Relaxed surfaces of MnCu4In (P63mc)

Miller indices refer to the conventional cell with roughly a = 5.0 Å, c = 7.9 Å. A slab's termination, or an adsorbate's site, needn't be the most stable one. Unless it was free, the lattice is the bulk crystal's, which may come from another functional.

A (10-10) slab (24 Cu, 6 In and 6 Mn atoms, net moment 25.3 μB), relaxed in r2SCAN:
36
Lattice="4.9097 0 0 0 7.886 0 0 0 25.7252" pbc="T T F"
In 0 0.977 7.183
Cu 2.455 2.46 7.175
Mn 0 3.913 7.407
Cu 1.178 6.427 7.881
Cu 3.731 6.427 7.881
Cu 2.455 4.464 8.497
Cu 2.455 0.491 8.589
Cu 1.226 2.483 9.356
Cu 3.684 2.483 9.356
Mn 0 0.006 10.005
Cu 2.455 6.392 10.019
In 0 4.945 10.094
Cu 0 2.48 11.43
In 2.455 0.992 11.454
Mn 2.455 3.945 11.466
Cu 1.25 6.427 12.128
Cu 3.66 6.427 12.128
Cu 0 0.507 12.85
Cu 0 4.45 12.876
Cu 1.25 2.484 13.597
Cu 3.66 2.484 13.597
Mn 2.455 0.002 14.26
In 2.455 4.935 14.271
Cu 0 6.423 14.296
In 0 1.002 15.631
Cu 2.455 2.449 15.707
Mn 0 3.949 15.72
Cu 1.226 6.426 16.369
Cu 3.684 6.426 16.369
Cu 2.455 4.434 17.136
Cu 2.455 0.521 17.228
Cu 1.178 2.484 17.845
Cu 3.731 2.484 17.845
Mn 0 7.856 18.318
In 0 4.92 18.542
Cu 2.455 6.403 18.55

A (0001) slab (16 Cu, 4 In and 4 Mn atoms, net moment 17 μB), relaxed in r2SCAN with the first 8 atoms held:
24
Lattice="4.9097 0 0 -2.4548 4.2519 0 0 0 28.6295" pbc="T T F"
Mn 2.455 1.417 12.578
Cu 0 0 13.084
In 0 2.835 13.574
Cu 1.248 0.72 15.056
Cu 3.662 0.72 15.056
Cu 2.455 2.811 15.056
Mn 0 2.835 16.521
Cu 0 0 17.027
Cu 1.239 0.715 7.228
Cu 3.671 0.715 7.228
Cu 2.455 2.821 7.228
Mn 0 2.835 8.507
Cu 0 0 9.142
In 2.455 1.417 9.668
Cu 0 1.44 11.105
Cu -1.208 3.532 11.105
Cu 1.208 3.532 11.105
In 2.455 1.417 17.506
Cu 0 1.427 19.004
Cu -1.219 3.538 19.004
Cu 1.219 3.538 19.004
Mn 2.455 1.417 20.475
Cu 0 0 21.068
In 0 2.835 21.377

A (11-20) slab (40 Cu, 10 In and 10 Mn atoms, net moment 43.2 μB), relaxed in r2SCAN:
60
Lattice="7.886 0 0 0 8.5038 0 0 0 26.6548" pbc="T T F"
Cu 6.399 3.331 7.364
Cu 2.456 5.173 7.364
In 4.871 1.374 8.366
Cu 0.502 4.19 8.44
Cu 4.445 4.313 8.44
In 0.928 7.13 8.366
Cu 2.516 2.815 8.47
Cu 6.459 5.689 8.47
Mn 7.87 1.474 8.585
Mn 3.927 7.03 8.585
Cu 2.464 0.644 9.457
Cu 6.406 7.86 9.457
Cu 6.388 3.559 9.716
Cu 2.445 4.945 9.716
Cu 0.501 0.01 10.837
Cu 4.444 8.494 10.837
Cu 6.406 1.443 10.898
In 1.017 2.832 10.936
Mn 3.962 2.794 10.884
Mn 0.019 5.709 10.884
In 4.96 5.672 10.936
Cu 2.463 7.061 10.898
Cu 2.483 0.718 12.09
Cu 6.449 3.534 12.094
Cu 2.506 4.97 12.094
Cu 6.426 7.786 12.09
Mn 0.007 1.4 13.327
In 4.945 1.399 13.327
Cu 2.493 2.796 13.327
Cu 4.469 4.223 13.327
Cu 0.526 4.281 13.327
Cu 6.436 5.708 13.327
In 1.002 7.105 13.327
Mn 3.95 7.104 13.327
Cu 2.483 0.718 14.565
Cu 6.449 3.534 14.561
Cu 2.506 4.97 14.561
Cu 6.426 7.786 14.565
In 1.017 2.832 15.719
In 4.96 5.672 15.719
Cu 0.501 0.01 15.818
Cu 6.406 1.443 15.757
Mn 3.962 2.794 15.771
Mn 0.019 5.709 15.771
Cu 2.463 7.061 15.757
Cu 4.444 8.494 15.818
Cu 6.388 3.559 16.938
Cu 2.445 4.945 16.938
Cu 2.464 0.644 17.197
Cu 6.406 7.86 17.197
Mn 7.87 1.474 18.07
Mn 3.927 7.03 18.07
Cu 2.516 2.815 18.185
Cu 0.502 4.19 18.214
Cu 4.445 4.313 18.214
Cu 6.459 5.689 18.185
In 4.871 1.374 18.289
In 0.928 7.13 18.289
Cu 6.399 3.331 19.291
Cu 2.456 5.173 19.291

A (10-11) slab (24 Cu, 6 In and 6 Mn atoms, net moment 26 μB), relaxed in r2SCAN with the first 12 atoms held:
36
Lattice="4.9097 0 0 2.4548 8.9592 0 0 0 24.944" pbc="T T F"
Mn 2.455 6.266 10.913
Cu 3.662 8.778 11.475
Cu 6.157 8.778 11.475
Cu 2.455 1.896 11.777
Cu 1.207 3.973 12.078
Cu 3.703 3.973 12.078
In 4.91 6.47 12.633
In 4.91 1.654 13.257
Cu 2.455 7.786 13.316
Cu 2.455 5.366 13.648
Mn 2.455 0.105 14.031
Cu 2.455 2.948 13.981
Mn 4.91 8.247 7.504
Cu 1.203 1.707 7.807
Cu 3.707 1.707 7.807
Cu 4.91 3.83 8.097
Cu 3.664 6.006 8.347
Cu 6.155 6.006 8.347
In 2.455 8.42 8.873
In 2.455 3.687 9.351
Cu 2.455 0.848 9.625
Cu 4.91 7.344 9.973
Cu 4.91 4.935 10.226
Mn 4.91 2.123 10.302
Mn 4.91 4.276 14.698
Cu 3.714 6.776 15.177
Cu 6.105 6.776 15.177
Cu 2.455 8.879 15.445
Cu 1.257 1.973 15.839
Cu 3.653 1.973 15.839
In 2.455 4.429 16.538
Cu 4.91 5.872 17.098
Cu 4.91 3.475 17.249
In 4.91 8.678 17.151
Mn 2.455 7.148 17.437
Cu 4.91 0.862 17.638

A (20-21) slab (40 Cu, 10 In and 10 Mn atoms, net moment 43.1 μB), relaxed in r2SCAN with the first 20 atoms held:
60
Lattice="4.9097 0 0 2.4548 16.335 0 0 0 24.1295" pbc="T T F"
Cu 4.91 11.907 10.249
Cu 2.455 1.658 10.398
Cu 3.662 9.817 10.431
Cu 6.157 9.817 10.431
Mn 2.455 7.242 10.459
Mn 4.91 3.066 10.801
Cu 4.91 15.714 11.275
In 2.455 12.011 11.745
Cu 1.207 5.278 12.119
Cu 3.703 5.278 12.119
In 4.91 7.835 12.087
Cu 4.91 13.436 12.153
Cu 2.455 3.186 12.302
Cu 1.207 1.096 12.484
Cu 3.703 1.096 12.484
Cu 2.455 9.272 12.45
Mn 2.455 14.856 12.512
Mn 4.91 10.68 12.854
Cu 2.455 6.993 13.328
In 4.91 3.29 13.798
Cu 4.91 0.288 7.411
In 4.91 13.115 7.704
In 2.455 8.961 7.998
Cu 2.455 14.311 7.956
Cu 1.269 6.422 8.125
Cu 3.641 6.422 8.125
Cu 4.91 4.264 8.344
Cu 4.91 10.484 8.273
Cu 1.216 2.125 8.396
Cu 3.694 2.125 8.396
Mn 4.91 15.936 8.438
Mn 2.455 11.749 8.772
Cu 4.91 8.186 9.125
In 2.455 4.342 9.564
In 4.91 0.188 10.106
Cu 4.91 5.884 10.126
Cu 3.651 14.007 10.076
Cu 6.169 14.007 10.076
In 4.91 15.475 14.069
Cu 2.455 4.729 14.197
Cu 3.696 12.901 14.182
Cu 6.123 12.901 14.182
Cu 2.455 10.803 14.324
Cu 4.91 0.492 14.488
Cu 3.719 8.706 14.499
Cu 6.1 8.706 14.499
Mn 4.91 6.163 14.56
Mn 2.455 1.99 15.099
Cu 2.455 14.536 15.539
In 4.91 10.895 16.026
Cu 1.216 4.231 16.181
Cu 3.694 4.231 16.181
Cu 4.91 2.121 16.309
In 2.455 6.685 16.265
Cu 2.455 12.219 16.293
Mn 4.91 13.818 16.427
Cu 1.267 0.005 16.518
Cu 3.642 0.005 16.518
Cu 4.91 8.028 16.506
Mn 2.455 9.477 16.642

A (10-13) slab (40 Cu, 10 In and 10 Mn atoms, net moment 43.2 μB), relaxed in r2SCAN with the first 19 atoms held:
60
Lattice="4.9097 0 0 2.4548 14.9966 0 0 0 25.3204" pbc="T T F"
Mn 2.455 14.32 10.639
Cu 2.455 3.057 11.245
Cu 4.91 6.485 11.443
Cu 2.455 9.913 11.642
In 4.91 13.638 12.232
Cu 1.207 1.219 12.381
Cu 3.703 1.219 12.381
Mn 4.91 3.808 12.503
In 2.455 5.537 12.604
Cu 2.455 12.175 12.561
Cu 3.662 8.135 12.741
Cu 6.157 8.135 12.741
Mn 4.91 10.703 12.875
Cu 2.455 14.437 13.48
Cu 2.455 2.868 13.679
Cu 4.91 6.296 13.878
In 2.455 10.021 14.468
Cu 3.703 12.599 14.617
Cu 6.117 12.599 14.617
Cu 4.908 2.205 7.358
In 2.455 5.83 7.791
Cu 4.909 4.463 7.981
Cu 3.663 8.452 8.038
Cu 6.156 8.451 8.038
In 2.454 12.803 8.112
Mn 4.91 10.956 8.226
Cu 1.205 0.33 8.268
Cu 3.702 0.329 8.268
Mn 2.454 2.889 8.425
Cu 4.909 6.658 8.989
Cu 2.455 10.268 9.024
Cu 4.908 13.465 9.22
In 4.909 2.251 10.059
Cu 1.23 4.81 10.132
Cu 3.679 4.811 10.132
Cu 2.454 0.731 10.306
Mn 2.455 7.404 10.297
In 4.91 9.133 10.444
Cu 3.706 11.768 10.528
Cu 6.113 11.769 10.528
Mn 2.456 0.16 14.763
In 4.91 1.896 14.759
Cu 4.91 8.506 14.852
Cu 1.213 4.541 14.983
Cu 3.699 4.539 14.982
Mn 2.457 7.09 15.159
Cu 4.911 10.806 15.637
Cu 2.455 14.153 16.047
Cu 2.455 2.749 16.174
In 4.911 6.434 16.902
Cu 3.665 9.108 16.92
Cu 6.155 9.108 16.921
Mn 2.455 11.575 16.911
Cu 1.228 0.94 17.108
Cu 3.682 0.94 17.109
Mn 4.911 3.457 17.132
Cu 2.457 4.975 17.073
In 4.909 13.439 17.138
Cu 2.456 7.225 17.754
Cu 4.91 10.966 17.987

A (21-30) slab (56 Cu, 14 In and 14 Mn atoms, net moment 59.8 μB), relaxed in r2SCAN:
84
Lattice="7.886 0 0 0 12.9898 0 0 0 26.7051" pbc="T T F"
Cu 2.456 10.072 7.347
Cu 6.396 8.206 7.664
In 0.935 12.19 8.01
Cu 6.473 10.724 8.304
Mn 3.919 12.113 8.261
Cu 4.446 9.389 8.545
Cu 0.508 9.241 8.566
Cu 2.471 1.43 8.817
Cu 2.524 7.907 8.841
In 4.873 6.452 8.997
Cu 6.413 12.957 9.078
Mn 7.873 6.584 9.193
In 0.972 3.686 9.523
Mn 3.921 3.623 9.738
Cu 2.443 10.215 9.705
Cu 6.423 2.381 9.883
Cu 6.391 8.862 9.927
Cu 4.465 0.991 10.088
Cu 0.491 0.968 10.155
Cu 2.463 5.921 10.189
Cu 6.419 4.685 10.431
Cu 2.478 12.534 10.481
Mn 0.023 11.188 10.704
In 4.952 11.146 10.776
Mn 3.964 8.308 11.212
Cu 2.479 1.857 11.297
In 1.016 8.357 11.26
Cu 6.402 0.502 11.525
Cu 6.408 6.988 11.473
Cu 4.442 5.538 11.656
Cu 0.505 5.557 11.662
Cu 2.47 4.146 12.033
Cu 2.502 10.689 12.021
Mn 0.001 2.804 12.247
In 4.938 2.779 12.339
Cu 6.449 9.268 12.269
Mn 3.948 0.034 12.846
Cu 2.489 6.494 12.764
In 0.996 0.036 12.856
Cu 6.418 5.052 13.014
Cu 6.441 11.644 13.091
Cu 0.525 10.23 13.342
Cu 4.468 10.183 13.364
Cu 2.498 8.768 13.614
Cu 2.475 2.371 13.692
In 4.939 7.387 13.849
Cu 6.432 0.929 13.941
Mn 0.005 7.389 13.859
In 0.995 4.644 14.366
Cu 2.506 11.144 14.436
Mn 3.944 4.618 14.458
Cu 6.413 3.277 14.672
Cu 6.445 9.723 14.684
Cu 0.499 1.885 15.049
Cu 4.448 1.865 15.043
Cu 2.465 0.434 15.232
Cu 2.459 6.921 15.18
Cu 6.422 5.566 15.409
In 4.959 12.056 15.445
Mn 0.021 12.104 15.493
In 1.009 9.267 15.929
Mn 3.966 9.225 16.001
Cu 6.421 7.879 16.224
Cu 2.476 2.738 16.274
Cu 6.406 1.501 16.516
Cu 0.522 6.432 16.617
Cu 4.434 6.455 16.55
Cu 2.48 5.041 16.823
Cu 2.448 11.551 16.778
Mn 7.864 3.8 16.967
Cu 6.386 10.198 17.001
In 4.915 3.737 17.183
Mn 3.93 0.838 17.512
Cu 2.47 7.456 17.627
In 0.93 0.971 17.709
Cu 6.414 5.993 17.888
Cu 6.467 12.506 17.864
Cu 4.451 11.172 18.139
Cu 0.503 11.023 18.16
Mn 7.862 8.3 18.445
Cu 2.53 9.689 18.402
In 4.878 8.223 18.695
Cu 2.453 12.207 19.041
Cu 6.399 10.341 19.358

A (11-22) slab (40 Cu, 10 In and 10 Mn atoms, net moment 42.3 μB), relaxed in r2SCAN with the first 22 atoms held:
60
Lattice="8.5038 0 0 0 9.2894 0 0 0 23.9763" pbc="T T F"
Cu 3.532 0.144 10.313
Cu 7.783 0.166 10.279
Cu 4.252 2.477 10.296
Cu 0.72 4.789 10.313
Cu 4.972 4.811 10.279
Cu 0 7.122 10.296
In 7.087 2.893 10.554
In 5.669 7.537 10.554
Cu 2.811 4.151 11.338
Cu 1.441 8.796 11.338
Mn 5.669 0.75 12.112
Mn 7.087 5.394 12.112
Cu 0 1.18 12.38
Cu 0.72 3.513 12.363
Cu 4.972 3.492 12.397
Cu 4.252 5.824 12.38
Cu 7.783 8.136 12.397
Cu 3.532 8.158 12.363
In 2.835 1.595 12.638
In 1.417 6.24 12.638
Cu 7.063 2.854 13.422
Cu 5.693 7.498 13.422
Cu 1.434 2.099 7.414
Cu 2.818 6.744 7.414
Mn 5.717 3.298 8.116
Mn 7.039 7.943 8.116
Cu 7.797 1.392 8.181
Cu 3.583 1.502 8.196
Cu 8.417 3.76 8.212
Cu 4.959 6.037 8.181
Cu 0.669 6.147 8.196
Cu 4.339 8.405 8.212
In 2.833 4.192 8.301
In 1.419 8.837 8.301
Cu 5.709 0.816 9.192
Cu 7.047 5.461 9.192
Mn 1.441 2.03 10.02
Mn 2.811 6.675 10.02
Mn 2.829 4.12 14.213
Mn 1.423 8.764 14.213
Cu 0.034 4.547 14.444
Cu 4.218 9.192 14.444
Cu 0.775 2.2 14.46
Cu 4.974 2.217 14.458
Cu 3.477 6.845 14.46
Cu 7.782 6.862 14.458
In 7.1 0.305 14.734
In 5.655 4.95 14.734
Cu 2.841 1.588 15.633
Cu 1.411 6.233 15.633
Mn 7.14 2.832 16.125
Mn 5.616 7.477 16.125
Cu 0.676 0.949 16.511
Cu 5.073 0.87 16.512
Cu 4.318 3.316 16.501
Cu 7.683 5.515 16.512
Cu 3.576 5.594 16.511
Cu 8.438 7.961 16.501
In 1.417 3.691 16.797
In 2.834 8.336 16.797

A (10-12) slab (32 Cu, 8 In and 8 Mn atoms, net moment 34.7 μB), relaxed in r2SCAN with the first 18 atoms held:
48
Lattice="4.9097 0 0 0 11.5976 0 0 0 25.6712" pbc="T T F"
In 0 3.959 10.791
Cu 2.455 0.19 10.931
Cu 2.455 2.587 11.396
Cu 0 8.386 11.396
Cu 2.455 4.984 11.863
Mn 0 1.203 11.989
Cu 1.248 10.255 12.352
Cu 3.662 10.255 12.352
In 2.455 7.679 12.719
Mn 0 5.963 12.952
Cu 1.207 3.399 13.332
Cu 3.703 3.399 13.332
In 2.455 0.841 13.683
Cu 0 8.67 13.822
Cu 2.455 5.268 14.287
Cu 0 11.067 14.287
Cu 0 1.866 14.754
Mn 2.455 9.683 14.88
Mn 0 0.509 7.472
Cu 1.246 9.666 7.68
Cu 3.664 9.666 7.68
In 2.455 7.03 7.936
Cu 0 3.307 8.052
Cu 2.455 0.017 8.368
Cu 0 5.654 8.43
Cu 0 8.055 8.932
Mn 2.455 4.28 9.08
Cu 1.22 1.794 9.439
Cu 3.69 1.794 9.439
In 0 10.762 9.946
Mn 2.455 9.047 10.072
Cu 1.231 6.493 10.435
Cu 3.679 6.493 10.435
Cu 1.213 7.156 15.241
Cu 3.696 7.156 15.241
In 0 4.561 15.527
Mn 2.455 2.889 15.785
Cu 1.24 0.299 16.211
Cu 3.67 0.299 16.211
In 0 9.367 16.737
Cu 2.455 5.64 16.777
Cu 0 2.166 17.222
Cu 2.455 8.024 17.193
Mn 0 6.534 17.58
Cu 2.455 10.357 17.574
Cu 1.227 4.047 18.049
Cu 3.682 4.047 18.049
In 2.455 1.556 18.337

A (11-21) slab (40 Cu, 10 In and 10 Mn atoms, net moment 43 μB), relaxed in r2SCAN with the first 21 atoms held:
60
Lattice="8.5038 0 0 4.2519 8.2592 0 0 0 26.0982" pbc="T T F"
Mn 5.669 2.303 11.141
Cu 8.504 2.786 11.291
In 2.835 3.253 11.437
Cu 3.532 0.545 11.858
Cu 7.783 0.533 11.896
Cu 7.063 4.669 11.877
Mn 11.338 6.067 12.312
Cu 8.504 6.551 12.463
In 5.669 7.018 12.608
Cu 5.693 0.175 13.049
Cu 4.972 4.31 13.03
Cu 9.224 4.298 13.068
Mn 1.417 1.573 13.484
Cu 4.252 2.056 13.635
In 7.087 2.524 13.78
Cu 2.811 3.939 14.221
Cu 7.783 8.063 14.24
Cu 12.035 8.075 14.202
Mn 7.087 5.338 14.656
Cu 4.252 5.821 14.807
In 9.921 6.289 14.952
Cu 3.34 1.824 7.324
Cu 7.058 6.214 7.458
In 1.304 0.184 7.844
Mn 11.265 7.396 7.898
Cu 8.646 7.923 7.89
Cu 9.204 5.613 8.331
Cu 4.911 5.819 8.339
Cu 5.696 1.615 8.408
Cu 4.234 3.504 8.844
Mn 9.964 3 8.882
In 7.062 3.913 8.946
Cu 7.846 1.316 9.391
Cu 2.791 5.324 9.487
Cu 3.55 1.238 9.58
Mn 7.055 6.743 9.999
Cu 4.202 7.258 10.166
In 9.909 7.732 10.37
Cu 1.435 0.875 10.7
Cu 4.966 4.975 10.685
Cu 9.216 5.029 10.677
Cu 5.008 3.578 15.4
Cu 9.217 3.587 15.392
Cu 5.689 7.696 15.356
Mn 5.677 0.842 15.809
Cu 8.478 1.317 15.942
In 2.853 1.828 16.12
Cu 7.794 7.26 16.493
Cu 7.09 3.274 16.626
Cu 12.072 7.267 16.683
Mn 2.795 4.657 16.937
Cu 8.63 5.059 17.243
In 5.605 5.48 17.384
Cu 9.314 2.728 17.73
Cu 4.926 2.848 17.675
Cu 9.95 7.029 17.757
Mn 1.408 0.077 17.933
Cu 4.224 0.647 18.188
In 7.09 1.118 18.369
Cu 7.6 6.689 18.755

A (11-23) slab (48 Cu, 12 In and 12 Mn atoms, net moment 50.9 μB), relaxed in r2SCAN with the first 29 atoms held:
72
Lattice="8.5038 0 0 4.2519 10.79 0 0 0 25.09" pbc="T T F"
In 7.087 1.932 10.644
Cu 4.972 3.867 10.743
Cu 9.224 3.839 10.773
Cu 5.693 9.248 10.758
Mn 2.835 5.761 10.861
Cu 8.504 6.131 11.207
In 5.669 6.489 11.541
Cu 7.783 8.424 11.641
Cu 2.811 3.015 11.655
Cu 3.532 8.397 11.67
Mn 9.921 10.319 11.758
Cu 4.252 10.689 12.104
In 2.835 0.256 12.438
Cu 9.224 2.191 12.538
Cu 4.972 2.164 12.567
Cu 9.945 7.573 12.552
Mn 7.087 4.086 12.655
Cu 4.252 4.456 13.001
In 9.921 4.814 13.335
Cu 7.063 1.34 13.449
Cu 3.532 6.749 13.435
Cu 7.783 6.721 13.464
Mn 5.669 8.643 13.552
Cu 8.504 9.013 13.898
In 11.338 9.371 14.232
Cu 4.972 0.516 14.332
Cu 5.693 5.897 14.347
Cu 0.72 0.488 14.361
Mn 2.835 2.41 14.449
Cu 1.402 1.716 7.42
Cu 9.23 7.325 7.362
Mn 11.222 9.101 7.545
Cu 8.377 9.49 7.632
In 5.676 9.807 7.88
Cu 7.768 0.887 8.032
Cu 3.561 1.069 8.082
Cu 2.795 6.393 8.192
Mn 5.694 2.789 8.339
Cu 8.392 3.197 8.524
In 2.814 3.664 8.651
Cu 5.665 0.134 8.897
Cu 4.903 5.467 8.926
Cu 9.184 5.503 8.926
Mn 7.063 7.377 9.056
Cu 4.385 7.827 9.261
Cu 7.035 4.735 9.787
In 9.89 8.156 9.874
Cu 7.771 10.093 9.875
Cu 12.005 10.088 9.872
Mn 1.434 1.224 9.985
Cu 4.262 1.563 10.338
Cu 8.527 2.784 14.778
In 5.653 3.111 15.129
Cu 3.471 5.093 15.235
Cu 7.767 5.05 15.189
Mn 9.861 6.985 15.31
Cu 7.064 10.482 15.275
Cu 4.359 7.401 15.748
Mn 7.089 0.714 16.183
In 7.035 7.859 16.159
Cu 4.931 9.728 16.205
Cu 9.235 9.682 16.19
Cu 9.885 4.24 16.25
Cu 4.242 1.232 16.541
In 1.415 1.533 16.922
Mn 5.635 5.356 16.924
Cu 7.65 3.325 16.973
Cu 3.569 3.467 17.001
Cu 11.339 8.81 16.962
Cu 8.285 5.703 17.405
In 2.857 6.063 17.748
Cu 9.316 7.79 17.704
